Relaxed structures: TlHF2

Films of TlHF2 with (100) faces were cut to different thicknesses. Each has the bulk's composition, and bare surfaces. Indices refer to the conventional cell of the ordered crystal (I4/mcm). The in-plane lattice was held at the bulk's, and all atoms relaxed.

TlHF2 (I4/mcm), relaxed in PBEsol:
{"group": "I4/mcm", "cell": {"a": 5.856, "c": 7.066}, "sites": [["F", "8h", 0.1384, 0.3616, 0], ["H", "4d", 0, 0.5, 0], ["Tl", "4a", 0, 0, 0.25]]}

TlHF2 (I4/mcm), relaxed in r2SCAN:
{"group": "I4/mcm", "cell": {"a": 5.826, "c": 7.2}, "sites": [["F", "8h", 0.1383, 0.3617, 0], ["H", "4d", 0, 0.5, 0], ["Tl", "4a", 0, 0, 0.25]]}

The (100) surface of TlHF2 (I4/mcm), 5.9 Å film, relaxed in HSE06:
16
Lattice="5.9625 0 0 0 7.3096 0 0 0 17.5496" pbc="T T F"
F 0.89 0 6.615
F 5.073 3.655 6.615
H 0.103 0 7.246
H 5.86 3.655 7.246
Tl 2.981 1.827 7.469
Tl 2.981 5.482 7.469
F 5.064 0 8.118
F 0.899 3.655 8.118
F 2.082 0 9.432
F 3.88 3.655 9.432
Tl 0 1.827 10.08
Tl 0 5.482 10.08
H 3.084 0 10.303
H 2.878 3.655 10.303
F 3.871 0 10.935
F 2.091 3.655 10.935

The (100) surface of TlHF2 (I4/mcm), 5.9 Å film, relaxed in PBEsol:
16
Lattice="5.8563 0 0 0 7.0662 0 0 0 17.5496" pbc="T T F"
F 0.935 0 6.62
F 4.922 3.533 6.62
H 0.119 0 7.27
H 5.738 3.533 7.27
Tl 2.928 1.767 7.471
Tl 2.928 5.3 7.471
F 4.995 0 8.112
F 0.861 3.533 8.112
F 2.067 0 9.437
F 3.789 3.533 9.437
Tl 0 1.767 10.078
Tl 0 5.3 10.078
H 3.047 0 10.279
H 2.81 3.533 10.279
F 3.863 0 10.93
F 1.994 3.533 10.93

The (100) surface of TlHF2 (I4/mcm), 5.9 Å film, relaxed in r2SCAN:
16
Lattice="5.8264 0 0 0 7.1996 0 0 0 17.5496" pbc="T T F"
F 0.828 0 6.625
F 4.998 3.6 6.625
H 0.076 0 7.295
H 5.751 3.6 7.295
Tl 2.913 1.8 7.457
Tl 2.913 5.4 7.457
F 4.919 0 8.209
F 0.908 3.6 8.209
F 2.006 0 9.341
F 3.821 3.6 9.341
Tl 0 1.8 10.092
Tl 0 5.4 10.092
H 2.989 0 10.254
H 2.837 3.6 10.254
F 3.741 0 10.925
F 2.085 3.6 10.925

The (100) surface of TlHF2 (I4/mcm), 8.8 Å film, relaxed in HSE06:
24
Lattice="5.9625 0 0 0 7.3096 0 0 0 20.4777" pbc="T T F"
F 0.865 0 6.702
F 5.098 3.655 6.702
H 0.04 0 7.315
H 5.922 3.655 7.315
Tl 2.981 1.827 7.355
Tl 2.981 5.482 7.355
F 4.989 0 8.111
F 0.974 3.655 8.111
F 2.206 0 9.412
F 3.757 3.655 9.412
H 2.981 0 10.239
Tl 0 1.827 10.239
H 2.981 3.655 10.239
Tl 0 5.482 10.239
F 3.757 0 11.065
F 2.206 3.655 11.065
F 0.974 0 12.367
F 4.989 3.655 12.367
Tl 2.981 1.827 13.123
Tl 2.981 5.482 13.123
H 5.922 0 13.163
H 0.04 3.655 13.163
F 5.098 0 13.775
F 0.865 3.655 13.775

The (100) surface of TlHF2 (I4/mcm), 8.8 Å film, relaxed in PBEsol:
24
Lattice="5.8563 0 0 0 7.0662 0 0 0 20.4777" pbc="T T F"
F 0.875 0 6.725
F 4.981 3.533 6.725
H 0.043 0 7.374
Tl 2.928 1.767 7.384
H 5.814 3.533 7.374
Tl 2.928 5.3 7.384
F 4.91 0 8.173
F 0.946 3.533 8.173
F 2.147 0 9.402
F 3.709 3.533 9.402
H 2.928 0 10.239
Tl 0 1.767 10.239
H 2.928 3.533 10.239
Tl 0 5.3 10.239
F 3.709 0 11.076
F 2.147 3.533 11.076
F 0.946 0 12.305
F 4.91 3.533 12.305
H 5.814 0 13.104
Tl 2.928 1.767 13.094
H 0.043 3.533 13.104
Tl 2.928 5.3 13.094
F 4.981 0 13.752
F 0.875 3.533 13.752

The (100) surface of TlHF2 (I4/mcm), 8.8 Å film, relaxed in r2SCAN:
24
Lattice="5.8264 0 0 0 7.1996 0 0 0 20.4777" pbc="T T F"
F 0.82 0 6.762
F 5.007 3.6 6.762
H 0.016 0 7.402
Tl 2.913 1.8 7.398
H 5.81 3.6 7.402
Tl 2.913 5.4 7.398
F 4.841 0 8.227
F 0.985 3.6 8.227
F 2.147 0 9.396
F 3.679 3.6 9.396
H 2.913 0 10.239
Tl 0 1.8 10.239
H 2.913 3.6 10.239
Tl 0 5.4 10.239
F 3.679 0 11.082
F 2.147 3.6 11.082
F 0.985 0 12.251
F 4.841 3.6 12.251
H 5.81 0 13.075
Tl 2.913 1.8 13.08
H 0.016 3.6 13.075
Tl 2.913 5.4 13.08
F 5.007 0 13.716
F 0.82 3.6 13.716

The (100) surface of TlHF2 (I4/mcm), 11.7 Å film, relaxed in HSE06:
32
Lattice="5.9625 0 0 0 7.3096 0 0 0 23.4059" pbc="T T F"
F 0.866 0 6.625
F 5.096 3.655 6.625
H 0.057 0 7.242
H 5.905 3.655 7.242
Tl 2.981 1.827 7.361
Tl 2.981 5.482 7.361
F 5.006 0 8.07
F 0.956 3.655 8.07
F 2.176 0 9.383
F 3.787 3.655 9.383
Tl 0 1.827 10.098
Tl 0 5.482 10.098
H 3.003 0 10.263
H 2.959 3.655 10.263
F 3.744 0 11.039
F 2.218 3.655 11.039
F 0.763 0 12.367
F 5.2 3.655 12.367
H 0.022 0 13.143
H 5.941 3.655 13.143
Tl 2.981 1.827 13.308
Tl 2.981 5.482 13.308
F 5.157 0 14.023
F 0.806 3.655 14.023
F 2.025 0 15.335
F 3.938 3.655 15.335
Tl 0 1.827 16.045
Tl 0 5.482 16.045
H 3.039 0 16.164
H 2.924 3.655 16.164
F 3.847 0 16.781
F 2.115 3.655 16.781

The (100) surface of TlHF2 (I4/mcm), 11.7 Å film, relaxed in PBEsol:
32
Lattice="5.8563 0 0 0 7.0662 0 0 0 23.4059" pbc="T T F"
F 0.897 0 6.705
F 4.959 3.533 6.705
H 0.061 0 7.344
H 5.796 3.533 7.344
Tl 2.928 1.767 7.415
Tl 2.928 5.3 7.415
F 4.926 0 8.145
F 0.93 3.533 8.145
F 2.162 0 9.442
F 3.694 3.533 9.442
Tl 0 1.767 10.173
Tl 0 5.3 10.173
H 2.97 0 10.292
H 2.886 3.533 10.292
F 3.749 0 11.099
F 2.107 3.533 11.099
F 0.821 0 12.307
F 5.036 3.533 12.307
H 0.042 0 13.113
H 5.814 3.533 13.113
Tl 2.928 1.767 13.233
Tl 2.928 5.3 13.233
F 5.09 0 13.964
F 0.766 3.533 13.964
F 1.998 0 15.261
F 3.859 3.533 15.261
Tl 0 1.767 15.99
Tl 0 5.3 15.99
H 2.989 0 16.062
H 2.868 3.533 16.062
F 3.825 0 16.701
F 2.031 3.533 16.701

The (100) surface of TlHF2 (I4/mcm), 11.7 Å film, relaxed in r2SCAN:
32
Lattice="5.8264 0 0 0 7.1996 0 0 0 23.4059" pbc="T T F"
F 0.827 0 6.726
F 5 3.6 6.726
H 0.032 0 7.365
Tl 2.913 1.8 7.431
H 5.794 3.6 7.365
Tl 2.913 5.4 7.431
F 4.855 0 8.21
F 0.972 3.6 8.21
F 2.12 0 9.411
F 3.706 3.6 9.411
Tl 0 1.8 10.16
Tl 0 5.4 10.16
H 2.943 0 10.289
H 2.883 3.6 10.289
F 3.686 0 11.079
F 2.14 3.6 11.079
F 0.773 0 12.327
F 5.053 3.6 12.327
H 0.03 0 13.117
H 5.797 3.6 13.117
Tl 2.913 1.8 13.246
Tl 2.913 5.4 13.246
F 5.033 0 13.995
F 0.793 3.6 13.995
F 1.942 0 15.196
F 3.885 3.6 15.196
H 2.945 0 16.041
Tl 0 1.8 15.975
H 2.881 3.6 16.041
Tl 0 5.4 15.975
F 3.74 0 16.68
F 2.086 3.6 16.68

The (100) surface of TlHF2 (I4/mcm), 14.6 Å film, relaxed in HSE06:
40
Lattice="5.9625 0 0 0 7.3096 0 0 0 26.334" pbc="T T F"
F 0.869 0 6.626
F 5.094 3.655 6.626
H 0.05 0 7.238
H 5.913 3.655 7.238
Tl 2.981 1.827 7.323
Tl 2.981 5.482 7.323
F 4.997 0 8.047
F 0.966 3.655 8.047
F 2.187 0 9.37
F 3.776 3.655 9.37
Tl 0 1.827 10.125
Tl 0 5.482 10.125
H 3.001 0 10.213
H 2.961 3.655 10.213
F 3.765 0 11.002
F 2.198 3.655 11.002
F 0.797 0 12.358
F 5.166 3.655 12.358
H 0 0 13.167
Tl 2.981 1.827 13.167
H 0 3.655 13.167
Tl 2.981 5.482 13.167
F 5.166 0 13.976
F 0.797 3.655 13.976
F 2.198 0 15.332
F 3.765 3.655 15.332
H 2.961 0 16.121
H 3.001 3.655 16.121
Tl 0 1.827 16.209
Tl 0 5.482 16.209
F 3.776 0 16.964
F 2.187 3.655 16.964
F 0.966 0 18.287
F 4.997 3.655 18.287
Tl 2.981 1.827 19.011
Tl 2.981 5.482 19.011
H 5.913 0 19.096
H 0.05 3.655 19.096
F 5.094 0 19.708
F 0.869 3.655 19.708

The (100) surface of TlHF2 (I4/mcm), 14.6 Å film, relaxed in PBEsol:
40
Lattice="5.8563 0 0 0 7.0662 0 0 0 26.334" pbc="T T F"
F 0.891 0 6.713
F 4.965 3.533 6.713
H 0.054 0 7.353
Tl 2.928 1.767 7.404
H 5.802 3.533 7.353
Tl 2.928 5.3 7.404
F 4.92 0 8.15
F 0.937 3.533 8.15
F 2.151 0 9.433
F 3.705 3.533 9.433
Tl 0 1.767 10.199
Tl 0 5.3 10.199
H 2.962 0 10.267
H 2.895 3.533 10.267
F 3.75 0 11.075
F 2.107 3.533 11.075
F 0.802 0 12.346
F 5.055 3.533 12.346
H 0 0 13.167
Tl 2.928 1.767 13.167
H 0 3.533 13.167
Tl 2.928 5.3 13.167
F 5.055 0 13.988
F 0.802 3.533 13.988
F 2.107 0 15.259
F 3.75 3.533 15.259
H 2.895 0 16.067
Tl 0 1.767 16.135
H 2.962 3.533 16.067
Tl 0 5.3 16.135
F 3.705 0 16.901
F 2.151 3.533 16.901
F 0.937 0 18.184
F 4.92 3.533 18.184
Tl 2.928 1.767 18.93
Tl 2.928 5.3 18.93
H 5.802 0 18.981
H 0.054 3.533 18.981
F 4.965 0 19.621
F 0.891 3.533 19.621

The (100) surface of TlHF2 (I4/mcm), 14.6 Å film, relaxed in r2SCAN:
40
Lattice="5.8264 0 0 0 7.1996 0 0 0 26.334" pbc="T T F"
F 0.823 0 6.748
F 5.003 3.6 6.748
H 0.025 0 7.388
Tl 2.913 1.8 7.427
H 5.801 3.6 7.388
Tl 2.913 5.4 7.427
F 4.848 0 8.225
F 0.978 3.6 8.225
F 2.121 0 9.415
F 3.705 3.6 9.415
Tl 0 1.8 10.204
Tl 0 5.4 10.204
H 2.936 0 10.269
H 2.89 3.6 10.269
F 3.694 0 11.069
F 2.133 3.6 11.069
F 0.8 0 12.355
F 5.026 3.6 12.355
H 0 0 13.167
Tl 2.913 1.8 13.167
H 0 3.6 13.167
Tl 2.913 5.4 13.167
F 5.026 0 13.979
F 0.8 3.6 13.979
F 2.133 0 15.266
F 3.694 3.6 15.266
H 2.89 0 16.066
Tl 0 1.8 16.13
H 2.936 3.6 16.066
Tl 0 5.4 16.13
F 3.705 0 16.919
F 2.121 3.6 16.919
F 0.978 0 18.109
F 4.848 3.6 18.109
H 5.801 0 18.946
Tl 2.913 1.8 18.907
H 0.025 3.6 18.946
Tl 2.913 5.4 18.907
F 5.003 0 19.586
F 0.823 3.6 19.586
